Relaxed structures from a DFT study of an adlayer of PF3 on Co/Si-terminated CoSi2(110)

They can include metastable forms and reference structures, such as a clean host or a free molecule. Learned potentials proposed many of the starting structures, and made any amorphous part.

A slab (Co30F9P3Si60), relaxed in rev-vdW-DF2 with the first 54 atoms held:
102
Lattice="11.3475 0 0 -3.7825 10.6985 0 0 0 25" pbc="T T F"
Co 0 0 6
Si 6.935 0.446 6
Si 9.456 1.337 6
Co 5.043 1.783 6
Si 0.63 2.229 6
Si 3.152 3.12 6
Co -1.261 3.566 6
Si 5.674 4.012 6
Si 8.195 4.904 6
Co 3.783 5.349 6
Si -0.63 5.795 6
Si 1.891 6.687 6
Co -2.522 7.132 6
Si 4.413 7.578 6
Si 6.935 8.47 6
Co 2.522 8.915 6
Si -1.891 9.361 6
Si 0.63 10.253 6
Si 1.261 0.446 7.891
Co 8.195 0.892 7.891
Si 3.783 1.337 7.891
Si 6.304 2.229 7.891
Co 1.891 2.675 7.891
Si 8.826 3.12 7.891
Si 0 4.012 7.891
Co 6.935 4.458 7.891
Si 2.522 4.904 7.891
Si 5.043 5.795 7.891
Co 0.63 6.241 7.891
Si 7.565 6.687 7.891
Si -1.261 7.578 7.891
Co 5.674 8.024 7.891
Si 1.261 8.47 7.891
Si 3.782 9.361 7.891
Co -0.63 9.807 7.891
Si 6.304 10.253 7.891
Co 0 0 9.783
Si 6.935 0.446 9.783
Si 9.456 1.337 9.783
Co 5.043 1.783 9.783
Si 0.63 2.229 9.783
Si 3.152 3.12 9.783
Co -1.261 3.566 9.783
Si 5.674 4.012 9.783
Si 8.195 4.904 9.783
Co 3.783 5.349 9.783
Si -0.63 5.795 9.783
Si 1.891 6.687 9.783
Co -2.522 7.132 9.783
Si 4.413 7.578 9.783
Si 6.935 8.47 9.783
Co 2.522 8.915 9.783
Si -1.891 9.361 9.783
Si 0.63 10.253 9.783
Co 8.192 0.917 11.613
Co 1.888 2.655 11.615
Co 6.944 4.422 11.616
Co 5.678 8.043 11.64
Co -0.639 9.839 11.629
Si -0.018 3.979 11.733
Si 2.54 4.882 11.695
Si 5.053 5.79 11.68
Co 0.626 6.224 11.661
Si 7.571 6.667 11.664
Si -1.271 7.597 11.663
Si 1.259 8.475 11.677
Si 3.77 9.384 11.696
Si 6.319 10.285 11.733
Si 1.212 0.44 11.755
Si 3.812 1.363 11.759
Si 6.265 2.207 11.769
Si 8.873 3.13 11.755
Co 3.807 5.325 13.544
Si -0.656 5.808 13.496
Si 1.933 6.701 13.514
Co 8.823 7.132 13.52
Si 4.417 7.571 13.54
Si 6.932 8.446 13.508
Co 2.516 8.938 13.546
Si 0.594 10.213 13.55
Si 7.023 0.474 13.606
Si 9.366 1.313 13.583
Si 0.715 2.255 13.589
Si 3.058 3.113 13.598
Si 5.748 4.047 13.575
Si 8.135 4.905 13.56
Si -1.854 9.353 13.552
Co 11.324 0.014 13.741
Co -1.245 3.553 13.744
Co 5.027 1.783 13.752
P 4.864 1.732 15.84
P -1.229 3.764 15.827
P 7.467 10.493 15.822
F 3.552 1.152 16.505
F 9.417 5.007 16.508
F -3.129 9.292 16.523
F 6.075 10.3 16.542
F 0.144 3.872 16.598
F 0.462 0.947 16.746
F 5.903 0.9 16.692
F 9.449 2.647 16.724
F 4.934 3.075 16.669

A slab (Co30F9P3Si60), relaxed in rev-vdW-DF2 with the first 54 atoms held:
102
Lattice="11.3475 0 0 -3.7825 10.6985 0 0 0 25" pbc="T T F"
Co 0 0 6
Si 6.935 0.446 6
Si 9.456 1.337 6
Co 5.043 1.783 6
Si 0.63 2.229 6
Si 3.152 3.12 6
Co -1.261 3.566 6
Si 5.674 4.012 6
Si 8.195 4.904 6
Co 3.783 5.349 6
Si -0.63 5.795 6
Si 1.891 6.687 6
Co -2.522 7.132 6
Si 4.413 7.578 6
Si 6.935 8.47 6
Co 2.522 8.915 6
Si -1.891 9.361 6
Si 0.63 10.253 6
Si 1.261 0.446 7.891
Co 8.195 0.892 7.891
Si 3.783 1.337 7.891
Si 6.304 2.229 7.891
Co 1.891 2.675 7.891
Si 8.826 3.12 7.891
Si 0 4.012 7.891
Co 6.935 4.458 7.891
Si 2.522 4.904 7.891
Si 5.043 5.795 7.891
Co 0.63 6.241 7.891
Si 7.565 6.687 7.891
Si -1.261 7.578 7.891
Co 5.674 8.024 7.891
Si 1.261 8.47 7.891
Si 3.782 9.361 7.891
Co -0.63 9.807 7.891
Si 6.304 10.253 7.891
Co 0 0 9.783
Si 6.935 0.446 9.783
Si 9.456 1.337 9.783
Co 5.043 1.783 9.783
Si 0.63 2.229 9.783
Si 3.152 3.12 9.783
Co -1.261 3.566 9.783
Si 5.674 4.012 9.783
Si 8.195 4.904 9.783
Co 3.783 5.349 9.783
Si -0.63 5.795 9.783
Si 1.891 6.687 9.783
Co -2.522 7.132 9.783
Si 4.413 7.578 9.783
Si 6.935 8.47 9.783
Co 2.522 8.915 9.783
Si -1.891 9.361 9.783
Si 0.63 10.253 9.783
Co 8.193 0.917 11.613
Co 1.889 2.655 11.614
Co 6.943 4.422 11.621
Co 0.627 6.223 11.648
Co 5.679 8.042 11.649
Co -0.64 9.839 11.623
Si -0.018 3.981 11.735
Si 2.537 4.883 11.696
Si 5.051 5.788 11.679
Si 7.573 6.665 11.664
Si -1.268 7.596 11.664
Si 1.257 8.473 11.678
Si 3.768 9.386 11.696
Si 6.318 10.287 11.732
Si 1.213 0.439 11.755
Si 3.813 1.361 11.761
Si 6.264 2.205 11.77
Si 8.875 3.13 11.756
Co 3.801 5.326 13.544
Si -0.635 5.816 13.506
Si 1.91 6.697 13.529
Co -2.52 7.131 13.519
Si 4.397 7.567 13.528
Si 6.948 8.45 13.5
Co 2.51 8.939 13.544
Si 7.022 0.472 13.607
Si 9.366 1.315 13.585
Si 0.718 2.254 13.588
Si 3.057 3.111 13.599
Si 5.737 4.044 13.571
Si 8.145 4.908 13.558
Si -1.844 9.356 13.558
Si 0.582 10.21 13.554
Co 11.324 0.013 13.741
Co -1.241 3.554 13.745
Co 5.026 1.779 13.754
P 4.86 1.722 15.841
P -1.205 3.772 15.827
P 7.465 10.493 15.822
F 3.53 1.183 16.505
F 9.455 5.022 16.51
F -3.138 9.288 16.524
F 6.07 10.306 16.538
F 0.176 3.874 16.584
F 0.464 0.943 16.748
F 5.87 0.852 16.69
F 9.476 2.663 16.734
F 4.974 3.058 16.677

A slab (Co30F9P3Si60), relaxed in rev-vdW-DF2 with the first 54 atoms held:
102
Lattice="11.3475 0 0 -3.7825 10.6985 0 0 0 25" pbc="T T F"
Co 0 0 6
Si 6.935 0.446 6
Si 9.456 1.337 6
Co 5.043 1.783 6
Si 0.63 2.229 6
Si 3.152 3.12 6
Co -1.261 3.566 6
Si 5.674 4.012 6
Si 8.195 4.904 6
Co 3.783 5.349 6
Si -0.63 5.795 6
Si 1.891 6.687 6
Co -2.522 7.132 6
Si 4.413 7.578 6
Si 6.935 8.47 6
Co 2.522 8.915 6
Si -1.891 9.361 6
Si 0.63 10.253 6
Si 1.261 0.446 7.891
Co 8.195 0.892 7.891
Si 3.783 1.337 7.891
Si 6.304 2.229 7.891
Co 1.891 2.675 7.891
Si 8.826 3.12 7.891
Si 0 4.012 7.891
Co 6.935 4.458 7.891
Si 2.522 4.904 7.891
Si 5.043 5.795 7.891
Co 0.63 6.241 7.891
Si 7.565 6.687 7.891
Si -1.261 7.578 7.891
Co 5.674 8.024 7.891
Si 1.261 8.47 7.891
Si 3.782 9.361 7.891
Co -0.63 9.807 7.891
Si 6.304 10.253 7.891
Co 0 0 9.783
Si 6.935 0.446 9.783
Si 9.456 1.337 9.783
Co 5.043 1.783 9.783
Si 0.63 2.229 9.783
Si 3.152 3.12 9.783
Co -1.261 3.566 9.783
Si 5.674 4.012 9.783
Si 8.195 4.904 9.783
Co 3.783 5.349 9.783
Si -0.63 5.795 9.783
Si 1.891 6.687 9.783
Co -2.522 7.132 9.783
Si 4.413 7.578 9.783
Si 6.935 8.47 9.783
Co 2.522 8.915 9.783
Si -1.891 9.361 9.783
Si 0.63 10.253 9.783
Co 1.899 2.68 11.613
Co 6.916 4.486 11.636
Co 0.638 6.236 11.611
Co 5.694 8.011 11.616
Co -0.658 9.798 11.637
Si 1.225 0.455 11.731
Co 8.209 0.882 11.669
Si 3.786 1.331 11.692
Si 6.297 2.235 11.678
Si 8.821 3.142 11.666
Si -0.004 4.01 11.68
Si 2.552 4.914 11.748
Si -1.282 7.551 11.732
Si 1.262 8.468 11.696
Si 3.784 9.335 11.695
Si 6.344 10.238 11.729
Si 5 5.802 11.757
Si 7.609 6.702 11.753
Si 6.878 0.423 13.499
Si 9.488 1.378 13.485
Co 5.028 1.786 13.548
Co -1.258 3.578 13.529
Si 5.704 3.996 13.542
Si 8.174 4.864 13.549
Si -1.864 9.374 13.53
Si 0.69 2.279 13.564
Si 3.082 3.096 13.575
Si -0.551 5.796 13.564
Si 1.801 6.656 13.587
Si 4.49 7.637 13.594
Si 6.868 8.435 13.581
Co 2.52 8.882 13.556
Si 0.606 10.227 13.564
Co 3.786 5.367 13.736
Co -2.507 7.137 13.741
Co -3.78 10.69 13.73
P 11.197 0.134 15.813
P 3.934 5.429 15.824
P -2.313 7.028 15.825
F -0.377 1.538 16.505
F 9.228 5.629 16.535
F 5.329 5.761 16.494
F -1.122 7.779 16.539
F 6.264 10.058 16.569
F 3.608 4.14 16.678
F 3.067 6.457 16.652
F 7.865 7.558 16.744
F -2.723 10.362 16.715

A slab (Co30F12P4Si60), relaxed in rev-vdW-DF2 with the first 54 atoms held:
106
Lattice="11.3475 0 0 -3.7825 10.6985 0 0 0 25" pbc="T T F"
Co 0 0 6
Si 6.935 0.446 6
Si 9.456 1.337 6
Co 5.043 1.783 6
Si 0.63 2.229 6
Si 3.152 3.12 6
Co -1.261 3.566 6
Si 5.674 4.012 6
Si 8.195 4.904 6
Co 3.783 5.349 6
Si -0.63 5.795 6
Si 1.891 6.687 6
Co -2.522 7.132 6
Si 4.413 7.578 6
Si 6.935 8.47 6
Co 2.522 8.915 6
Si -1.891 9.361 6
Si 0.63 10.253 6
Si 1.261 0.446 7.891
Co 8.195 0.892 7.891
Si 3.783 1.337 7.891
Si 6.304 2.229 7.891
Co 1.891 2.675 7.891
Si 8.826 3.12 7.891
Si 0 4.012 7.891
Co 6.935 4.458 7.891
Si 2.522 4.904 7.891
Si 5.043 5.795 7.891
Co 0.63 6.241 7.891
Si 7.565 6.687 7.891
Si -1.261 7.578 7.891
Co 5.674 8.024 7.891
Si 1.261 8.47 7.891
Si 3.782 9.361 7.891
Co -0.63 9.807 7.891
Si 6.304 10.253 7.891
Co 0 0 9.783
Si 6.935 0.446 9.783
Si 9.456 1.337 9.783
Co 5.043 1.783 9.783
Si 0.63 2.229 9.783
Si 3.152 3.12 9.783
Co -1.261 3.566 9.783
Si 5.674 4.012 9.783
Si 8.195 4.904 9.783
Co 3.783 5.349 9.783
Si -0.63 5.795 9.783
Si 1.891 6.687 9.783
Co -2.522 7.132 9.783
Si 4.413 7.578 9.783
Si 6.935 8.47 9.783
Co 2.522 8.915 9.783
Si -1.891 9.361 9.783
Si 0.63 10.253 9.783
Co 8.206 0.864 11.632
Co 1.891 2.675 11.618
Co 6.924 4.485 11.632
Co 0.638 6.259 11.621
Co 5.674 8.024 11.609
Co -0.639 9.788 11.621
Si 1.234 0.435 11.733
Si 3.789 1.324 11.681
Si 6.303 2.23 11.665
Si 8.827 3.119 11.665
Si -0.007 4.025 11.681
Si 2.548 4.914 11.733
Si 5.002 5.802 11.747
Si 7.594 6.713 11.749
Si 3.753 9.334 11.749
Si 6.346 10.246 11.748
Si -1.293 7.559 11.756
Si 1.293 8.488 11.756
Si 6.953 0.48 13.53
Si 9.42 1.362 13.534
Co 5.042 1.777 13.527
Si 0.679 2.265 13.55
Si 3.103 3.084 13.55
Co -1.26 3.572 13.527
Si 5.71 3.987 13.534
Si 8.177 4.869 13.529
Si -0.553 5.798 13.587
Si 1.822 6.655 13.576
Si 4.502 7.614 13.593
Si 6.846 8.434 13.593
Si -1.822 9.392 13.576
Si 0.553 10.25 13.586
Co 3.783 5.361 13.732
Co 8.821 7.141 13.746
Co 2.526 8.906 13.746
Co 7.564 10.686 13.732
P 11.197 0.14 15.815
P 3.934 5.208 15.815
P -2.469 6.988 15.836
P 2.467 9.058 15.836
F -0.31 1.554 16.505
F 4.094 3.794 16.504
F 9.047 5.575 16.524
F 2.298 10.471 16.524
F 5.123 5.924 16.566
F -1.347 7.738 16.647
F 1.345 8.308 16.646
F 6.225 10.123 16.566
F 2.755 5.738 16.724
F 7.641 7.481 16.684
F 3.705 8.566 16.685
F -2.755 10.307 16.724

A slab (Co30F12P4Si60), relaxed in rev-vdW-DF2 with the first 54 atoms held:
106
Lattice="11.3475 0 0 -3.7825 10.6985 0 0 0 25" pbc="T T F"
Co 0 0 6
Si 6.935 0.446 6
Si 9.456 1.337 6
Co 5.043 1.783 6
Si 0.63 2.229 6
Si 3.152 3.12 6
Co -1.261 3.566 6
Si 5.674 4.012 6
Si 8.195 4.904 6
Co 3.783 5.349 6
Si -0.63 5.795 6
Si 1.891 6.687 6
Co -2.522 7.132 6
Si 4.413 7.578 6
Si 6.935 8.47 6
Co 2.522 8.915 6
Si -1.891 9.361 6
Si 0.63 10.253 6
Si 1.261 0.446 7.891
Co 8.195 0.892 7.891
Si 3.783 1.337 7.891
Si 6.304 2.229 7.891
Co 1.891 2.675 7.891
Si 8.826 3.12 7.891
Si 0 4.012 7.891
Co 6.935 4.458 7.891
Si 2.522 4.904 7.891
Si 5.043 5.795 7.891
Co 0.63 6.241 7.891
Si 7.565 6.687 7.891
Si -1.261 7.578 7.891
Co 5.674 8.024 7.891
Si 1.261 8.47 7.891
Si 3.782 9.361 7.891
Co -0.63 9.807 7.891
Si 6.304 10.253 7.891
Co 0 0 9.783
Si 6.935 0.446 9.783
Si 9.456 1.337 9.783
Co 5.043 1.783 9.783
Si 0.63 2.229 9.783
Si 3.152 3.12 9.783
Co -1.261 3.566 9.783
Si 5.674 4.012 9.783
Si 8.195 4.904 9.783
Co 3.783 5.349 9.783
Si -0.63 5.795 9.783
Si 1.891 6.687 9.783
Co -2.522 7.132 9.783
Si 4.413 7.578 9.783
Si 6.935 8.47 9.783
Co 2.522 8.915 9.783
Si -1.891 9.361 9.783
Si 0.63 10.253 9.783
Co 8.217 0.882 11.62
Co 1.87 2.683 11.62
Co 6.937 4.456 11.622
Co 0.656 6.23 11.621
Co 5.648 8.035 11.621
Co -0.633 9.809 11.623
Si 1.227 0.439 11.735
Si 3.782 1.351 11.685
Si 6.305 2.215 11.684
Si 8.859 3.128 11.734
Si -0.038 4.012 11.748
Si 5.016 5.788 11.732
Si 7.563 6.697 11.683
Si -1.259 7.568 11.684
Si 1.288 8.477 11.732
Si 6.342 10.252 11.748
Si 2.566 4.901 11.751
Si 3.738 9.364 11.752
Co 5.044 1.784 13.538
Co -2.522 7.132 13.535
Si 0.568 10.265 13.549
Si 6.993 0.498 13.579
Si 9.387 1.328 13.566
Si 0.699 2.238 13.567
Si 3.094 3.068 13.578
Si 5.738 4.002 13.55
Si 8.143 4.902 13.551
Si -0.576 5.856 13.572
Si 1.836 6.661 13.564
Si 4.47 7.604 13.565
Si 6.879 8.408 13.571
Si -1.84 9.361 13.552
Co -1.251 3.57 13.732
Co 3.795 5.35 13.734
Co 2.509 8.915 13.733
Co 7.555 10.694 13.733
P -1.21 3.768 15.818
P 3.952 5.228 15.821
P 2.334 9.037 15.819
P 7.51 10.496 15.819
F 4.146 3.825 16.524
F 9.424 4.992 16.519
F -3.116 9.279 16.522
F 2.129 10.438 16.521
F 0.176 3.897 16.562
F 5.119 5.984 16.565
F 1.161 8.277 16.552
F 6.123 10.358 16.561
F 0.56 0.94 16.722
F 9.511 2.632 16.72
F 2.756 5.736 16.717
F 3.523 8.532 16.727

A slab (Co30F12P4Si60), relaxed in rev-vdW-DF2 with the first 54 atoms held:
106
Lattice="11.3475 0 0 -3.7825 10.6985 0 0 0 25" pbc="T T F"
Co 0 0 6
Si 6.935 0.446 6
Si 9.456 1.337 6
Co 5.043 1.783 6
Si 0.63 2.229 6
Si 3.152 3.12 6
Co -1.261 3.566 6
Si 5.674 4.012 6
Si 8.195 4.904 6
Co 3.783 5.349 6
Si -0.63 5.795 6
Si 1.891 6.687 6
Co -2.522 7.132 6
Si 4.413 7.578 6
Si 6.935 8.47 6
Co 2.522 8.915 6
Si -1.891 9.361 6
Si 0.63 10.253 6
Si 1.261 0.446 7.891
Co 8.195 0.892 7.891
Si 3.783 1.337 7.891
Si 6.304 2.229 7.891
Co 1.891 2.675 7.891
Si 8.826 3.12 7.891
Si 0 4.012 7.891
Co 6.935 4.458 7.891
Si 2.522 4.904 7.891
Si 5.043 5.795 7.891
Co 0.63 6.241 7.891
Si 7.565 6.687 7.891
Si -1.261 7.578 7.891
Co 5.674 8.024 7.891
Si 1.261 8.47 7.891
Si 3.782 9.361 7.891
Co -0.63 9.807 7.891
Si 6.304 10.253 7.891
Co 0 0 9.783
Si 6.935 0.446 9.783
Si 9.456 1.337 9.783
Co 5.043 1.783 9.783
Si 0.63 2.229 9.783
Si 3.152 3.12 9.783
Co -1.261 3.566 9.783
Si 5.674 4.012 9.783
Si 8.195 4.904 9.783
Co 3.783 5.349 9.783
Si -0.63 5.795 9.783
Si 1.891 6.687 9.783
Co -2.522 7.132 9.783
Si 4.413 7.578 9.783
Si 6.935 8.47 9.783
Co 2.522 8.915 9.783
Si -1.891 9.361 9.783
Si 0.63 10.253 9.783
Co 8.195 0.892 11.62
Co 1.878 2.703 11.637
Co 6.939 4.481 11.616
Co 0.63 6.241 11.613
Co 5.668 8.001 11.616
Co -0.618 9.779 11.637
Si 1.261 0.447 11.666
Si 3.782 1.336 11.666
Si 6.298 2.245 11.68
Si 8.846 3.132 11.73
Si 2.548 4.931 11.749
Si -1.288 7.551 11.75
Si 3.762 9.35 11.73
Si 6.31 10.237 11.679
Si -0.048 4.019 11.751
Si 5.005 5.775 11.754
Si 7.602 6.707 11.754
Si 1.308 8.462 11.75
Si 6.978 0.491 13.548
Si 9.412 1.292 13.548
Co 5.045 1.789 13.526
Si 0.65 2.214 13.534
Si 3.137 3.08 13.531
Si -1.876 9.401 13.532
Si 0.61 10.268 13.533
Co 7.563 10.692 13.526
Si 5.751 4.022 13.581
Si 8.114 4.887 13.572
Si -0.539 5.822 13.601
Si 1.799 6.661 13.6
Si 4.493 7.595 13.572
Si 6.857 8.46 13.58
Co 10.063 3.575 13.732
Co 3.77 5.354 13.747
Co -2.511 7.128 13.747
Co 2.544 8.906 13.732
P 9.991 3.363 15.815
P 3.739 5.141 15.83
P -2.488 7.339 15.831
P 2.61 9.118 15.815
F -0.622 2.152 16.517
F 8.598 3.196 16.538
F 4.447 3.906 16.517
F 8.153 8.577 16.515
F 4 9.282 16.544
F 1.876 10.331 16.515
F 2.358 5.017 16.584
F -1.11 7.458 16.591
F -0.773 4.509 16.732
F 8.206 6.216 16.731
F 4.383 6.266 16.734
F 2.02 7.974 16.73

A slab (Co30F12P4Si60), relaxed in rev-vdW-DF2 with the first 54 atoms held:
106
Lattice="11.3475 0 0 -3.7825 10.6985 0 0 0 25" pbc="T T F"
Co 0 0 6
Si 6.935 0.446 6
Si 9.456 1.337 6
Co 5.043 1.783 6
Si 0.63 2.229 6
Si 3.152 3.12 6
Co -1.261 3.566 6
Si 5.674 4.012 6
Si 8.195 4.904 6
Co 3.783 5.349 6
Si -0.63 5.795 6
Si 1.891 6.687 6
Co -2.522 7.132 6
Si 4.413 7.578 6
Si 6.935 8.47 6
Co 2.522 8.915 6
Si -1.891 9.361 6
Si 0.63 10.253 6
Si 1.261 0.446 7.891
Co 8.195 0.892 7.891
Si 3.783 1.337 7.891
Si 6.304 2.229 7.891
Co 1.891 2.675 7.891
Si 8.826 3.12 7.891
Si 0 4.012 7.891
Co 6.935 4.458 7.891
Si 2.522 4.904 7.891
Si 5.043 5.795 7.891
Co 0.63 6.241 7.891
Si 7.565 6.687 7.891
Si -1.261 7.578 7.891
Co 5.674 8.024 7.891
Si 1.261 8.47 7.891
Si 3.782 9.361 7.891
Co -0.63 9.807 7.891
Si 6.304 10.253 7.891
Co 0 0 9.783
Si 6.935 0.446 9.783
Si 9.456 1.337 9.783
Co 5.043 1.783 9.783
Si 0.63 2.229 9.783
Si 3.152 3.12 9.783
Co -1.261 3.566 9.783
Si 5.674 4.012 9.783
Si 8.195 4.904 9.783
Co 3.783 5.349 9.783
Si -0.63 5.795 9.783
Si 1.891 6.687 9.783
Co -2.522 7.132 9.783
Si 4.413 7.578 9.783
Si 6.935 8.47 9.783
Co 2.522 8.915 9.783
Si -1.891 9.361 9.783
Si 0.63 10.253 9.783
Co 8.219 0.877 11.622
Co 1.868 2.69 11.62
Co 6.934 4.458 11.623
Co 0.654 6.226 11.62
Co 5.65 8.039 11.622
Co -0.631 9.807 11.622
Si 1.234 0.443 11.73
Si 3.779 1.352 11.683
Si 6.307 2.214 11.684
Si 8.853 3.124 11.732
Si 5.016 5.792 11.732
Si 7.562 6.702 11.684
Si -1.258 7.564 11.683
Si 1.288 8.473 11.73
Si -0.046 4.011 11.751
Si 2.568 4.905 11.751
Si 3.736 9.361 11.752
Si 6.35 10.254 11.752
Co 5.043 1.784 13.536
Si 5.732 4.003 13.548
Si 8.137 4.913 13.549
Co -2.522 7.132 13.536
Si -1.832 9.35 13.546
Si 0.571 10.265 13.546
Si 6.99 0.493 13.577
Si 9.395 1.309 13.568
Si 0.691 2.258 13.564
Si 3.096 3.072 13.575
Si -0.575 5.845 13.574
Si 1.83 6.658 13.564
Si 4.474 7.607 13.567
Si 6.879 8.423 13.577
Co 0.016 0.006 13.733
Co 10.075 3.562 13.734
Co 3.794 5.354 13.734
Co 2.506 8.91 13.733
P 9.93 3.696 15.821
P 3.943 5.221 15.82
P 2.32 9.03 15.817
P -3.578 10.586 15.817
F 1.374 0.658 16.545
F 4.169 3.82 16.517
F -1.643 5.097 16.517
F 1.153 8.259 16.547
F 7.987 9.188 16.521
F 2.103 10.428 16.521
F 8.79 2.913 16.582
F 5.084 6.004 16.579
F 10.362 0.385 16.731
F -0.198 3.227 16.71
F 2.725 5.691 16.712
F 3.512 8.533 16.729

A slab (Co30F15P5Si60), relaxed in rev-vdW-DF2 with the first 54 atoms held:
110
Lattice="11.3475 0 0 -3.7825 10.6985 0 0 0 25" pbc="T T F"
Co 0 0 6
Si 6.935 0.446 6
Si 9.456 1.337 6
Co 5.043 1.783 6
Si 0.63 2.229 6
Si 3.152 3.12 6
Co -1.261 3.566 6
Si 5.674 4.012 6
Si 8.195 4.904 6
Co 3.783 5.349 6
Si -0.63 5.795 6
Si 1.891 6.687 6
Co -2.522 7.132 6
Si 4.413 7.578 6
Si 6.935 8.47 6
Co 2.522 8.915 6
Si -1.891 9.361 6
Si 0.63 10.253 6
Si 1.261 0.446 7.891
Co 8.195 0.892 7.891
Si 3.783 1.337 7.891
Si 6.304 2.229 7.891
Co 1.891 2.675 7.891
Si 8.826 3.12 7.891
Si 0 4.012 7.891
Co 6.935 4.458 7.891
Si 2.522 4.904 7.891
Si 5.043 5.795 7.891
Co 0.63 6.241 7.891
Si 7.565 6.687 7.891
Si -1.261 7.578 7.891
Co 5.674 8.024 7.891
Si 1.261 8.47 7.891
Si 3.782 9.361 7.891
Co -0.63 9.807 7.891
Si 6.304 10.253 7.891
Co 0 0 9.783
Si 6.935 0.446 9.783
Si 9.456 1.337 9.783
Co 5.043 1.783 9.783
Si 0.63 2.229 9.783
Si 3.152 3.12 9.783
Co -1.261 3.566 9.783
Si 5.674 4.012 9.783
Si 8.195 4.904 9.783
Co 3.783 5.349 9.783
Si -0.63 5.795 9.783
Si 1.891 6.687 9.783
Co -2.522 7.132 9.783
Si 4.413 7.578 9.783
Si 6.935 8.47 9.783
Co 2.522 8.915 9.783
Si -1.891 9.361 9.783
Si 0.63 10.253 9.783
Co 8.201 0.869 11.592
Co 6.907 4.48 11.603
Co 5.672 8.01 11.612
Co -0.627 9.804 11.627
Si 1.236 0.4 11.734
Si 3.85 1.296 11.716
Si 6.292 2.236 11.698
Co 1.912 2.653 11.717
Si 8.798 3.115 11.658
Si -0.01 4.009 11.661
Si 2.527 4.905 11.68
Si 4.993 5.796 11.733
Co 0.635 6.266 11.723
Si 7.59 6.699 11.739
Si -1.313 7.596 11.736
Si 1.291 8.532 11.716
Si 3.775 9.336 11.717
Si 6.335 10.239 11.742
Si 3.284 3.104 13.411
Si 1.988 6.786 13.428
Si 7.006 0.481 13.492
Si 0.508 2.208 13.456
Co 10.038 3.549 13.508
Si -0.743 5.742 13.459
Si 9.365 1.314 13.57
Si 5.745 4.087 13.556
Si 8.107 4.855 13.571
Si 4.535 7.561 13.607
Si 6.832 8.436 13.591
Si -1.799 9.379 13.591
Si 0.58 10.233 13.611
Co 5.105 1.8 13.719
Co 3.716 5.322 13.743
Co 8.793 7.147 13.736
Co 2.581 8.947 13.721
Co 7.565 10.667 13.733
P 3.001 5.017 15.705
P 0.074 0.193 15.816
P 5.364 1.978 15.788
P 8.779 6.929 15.819
P 2.98 9.059 15.76
F 2.585 3.543 16.16
F 1.624 5.678 16.152
F 4.231 9.866 16.289
F 1.466 0.445 16.517
F 10.633 1.369 16.516
F 6.694 1.47 16.472
F 5.404 3.407 16.469
F -1.859 5.684 16.488
F 7.407 6.809 16.589
F 3.265 7.767 16.618
F -1.9 8.039 16.724
F 1.884 9.659 16.726
F 4.327 1.323 16.773
F 7.136 9.725 16.752
F 3.835 5.367 16.986

A slab (Co30F15P5Si60), relaxed in rev-vdW-DF2 with the first 54 atoms held:
110
Lattice="11.3475 0 0 -3.7825 10.6985 0 0 0 25" pbc="T T F"
Co 0 0 6
Si 6.935 0.446 6
Si 9.456 1.337 6
Co 5.043 1.783 6
Si 0.63 2.229 6
Si 3.152 3.12 6
Co -1.261 3.566 6
Si 5.674 4.012 6
Si 8.195 4.904 6
Co 3.783 5.349 6
Si -0.63 5.795 6
Si 1.891 6.687 6
Co -2.522 7.132 6
Si 4.413 7.578 6
Si 6.935 8.47 6
Co 2.522 8.915 6
Si -1.891 9.361 6
Si 0.63 10.253 6
Si 1.261 0.446 7.891
Co 8.195 0.892 7.891
Si 3.783 1.337 7.891
Si 6.304 2.229 7.891
Co 1.891 2.675 7.891
Si 8.826 3.12 7.891
Si 0 4.012 7.891
Co 6.935 4.458 7.891
Si 2.522 4.904 7.891
Si 5.043 5.795 7.891
Co 0.63 6.241 7.891
Si 7.565 6.687 7.891
Si -1.261 7.578 7.891
Co 5.674 8.024 7.891
Si 1.261 8.47 7.891
Si 3.782 9.361 7.891
Co -0.63 9.807 7.891
Si 6.304 10.253 7.891
Co 0 0 9.783
Si 6.935 0.446 9.783
Si 9.456 1.337 9.783
Co 5.043 1.783 9.783
Si 0.63 2.229 9.783
Si 3.152 3.12 9.783
Co -1.261 3.566 9.783
Si 5.674 4.012 9.783
Si 8.195 4.904 9.783
Co 3.783 5.349 9.783
Si -0.63 5.795 9.783
Si 1.891 6.687 9.783
Co -2.522 7.132 9.783
Si 4.413 7.578 9.783
Si 6.935 8.47 9.783
Co 2.522 8.915 9.783
Si -1.891 9.361 9.783
Si 0.63 10.253 9.783
Co 8.211 0.892 11.59
Co 6.918 4.452 11.607
Co 5.653 8.023 11.608
Co -0.614 9.819 11.641
Si 1.234 0.398 11.728
Si 3.84 1.312 11.705
Si 6.295 2.223 11.713
Co 1.886 2.66 11.747
Si 8.831 3.129 11.732
Si -0.036 4.008 11.707
Si 2.538 4.906 11.685
Si 5.008 5.789 11.716
Co 0.643 6.247 11.72
Si 7.555 6.69 11.669
Si -1.287 7.603 11.67
Si 1.29 8.517 11.699
Si 3.768 9.36 11.714
Si 6.329 10.243 11.74
Si 3.301 3.11 13.405
Si 1.99 6.78 13.425
Si 7.025 0.482 13.521
Si 0.494 2.185 13.459
Si -0.752 5.785 13.45
Co 8.791 7.147 13.527
Si 9.344 1.279 13.593
Si 5.749 4.088 13.566
Si 8.078 4.933 13.578
Si 4.53 7.555 13.584
Si 6.846 8.414 13.578
Si -1.833 9.339 13.564
Si 0.611 10.237 13.57
Co 5.1 1.794 13.724
Co 10.043 3.558 13.722
Co 3.729 5.322 13.737
Co 2.577 8.942 13.713
Co 7.552 10.682 13.731
P 3.026 4.998 15.695
P 5.307 1.92 15.8
P 9.926 3.739 15.808
P 2.942 9.01 15.76
P -3.605 10.604 15.815
F 2.624 3.511 16.124
F 1.633 5.628 16.142
F 4.177 9.811 16.329
F 1.402 0.63 16.5
F 6.582 1.332 16.514
F 5.393 3.333 16.507
F -1.573 5.166 16.472
F 8.761 3.032 16.599
F 3.231 7.702 16.593
F 7.889 9.216 16.553
F 10.388 0.504 16.732
F 4.217 1.285 16.738
F -0.22 3.234 16.698
F 1.818 9.566 16.722
F 3.844 5.331 16.992
